Crystal record: SnNi3Ge2 (P6/mmm)

This crystal was modelled from SnCo3Ge2 (P6/mmm; itself a constructed crystal) by replacing Co by Ni.

The geometry is from r2SCAN (our DFT code, 500 eV cutoff) under symmetry constraints. Single-point runs followed with RPA@r2SCAN (VASP). Values from the hybrid HSE06 (our DFT code) and PBEsol (our DFT code) follow a separate relaxation.

Computing times, on virtual CPUs of a shared AMD EPYC server
Method | k-points | One run
r2SCAN (our DFT code) | 9×9×10 | 46 s on 1 CPU
PBEsol (our DFT code) | 9×9×10 | 37 s on 1 CPU
MS0 (VASP) | 9×9×10 | not given
r2SCAN+rVV10 (our DFT code) | 9×9×10 | 36 s on 1 CPU
HSE06 (our DFT code) | 7×7×8 | 52 s on 4 CPUs
RPA@r2SCAN (VASP) | n/a | not given
PBEsol+DMFT (w2dynamics) | 14×12×12 | not given
One run is the wall time to compute the 6-atom cell from scratch, at fixed geometry with those k-points, plus any analysis of its bands, orbitals and charges, which differs between methods. The RPA's time for a cell covers about twenty starts of its program, on the primitive cell and several k-meshes, which count as one run. DMFT's k-points and times are for primitive cells, which can have fewer atoms, and one run covers its bands and all the iterations of its loop.

A machine-learned potential finds that this structure, once disturbed, distorts and gains at least 16 meV per atom. The properties listed below are for a state with no moment on Ni. The RPA's numerical error is about 5 meV per atom in a crystal with a clear gap and 15 in one without, or at times three times that, so it doesn't resolve smaller differences. Its formation energies count from magnetic elements whose own energies can be 0.1 to 0.2 eV per atom off. HSE06 tends to make a metal's bands too wide and its moments too large, so a GGA is often nearer to measurement. The density of states is a broadened average over interpolated bands, and can be 20% or more from the value at the Fermi level itself.

The crystal is hexagonal (P6/mmm). Its primitive cell in POSCAR format:
SnNi3Ge2
1.0
5.1658 0 0
-2.5829 4.4737 0
0 0 3.8367
Ni Ge Sn
3 2 1
Direct
0.5 0 0
0.5 0.5 0
0 0.5 0
0.3333 0.6667 0.5
0.6667 0.3333 0.5
0 0 0

Formation energy (eV/atom): r2SCAN gives −0.193, HSE06 gives −0.268, PBEsol gives −0.304, RPA@r2SCAN gives −0.189
Volume per atom (Å³): r2SCAN gives 14.78, HSE06 gives 14.66, PBEsol gives 14.61
Bulk modulus (GPa): PBEsol gives 146
Density of states at E_F (states/eV per atom): r2SCAN gives 0.59, HSE06 gives 0.43, PBEsol gives 0.60
Shear modulus (GPa): PBEsol gives 63
Debye temperature from elasticity (K): PBEsol gives 375

It has no band gap in r2SCAN. It has none in HSE06 either. Dynamical mean-field theory (PBEsol+DMFT in w2dynamics; U = 8.5 eV and J = 0.93 eV on Ni d) describes the paramagnet at 600 K. Such results depend on U and J. The paramagnet is a Fermi liquid. It has a mass enhancement of 1.2 and no large unscreened d moment.

At 0 K, r2SCAN finds no imaginary vibration at the zone centre.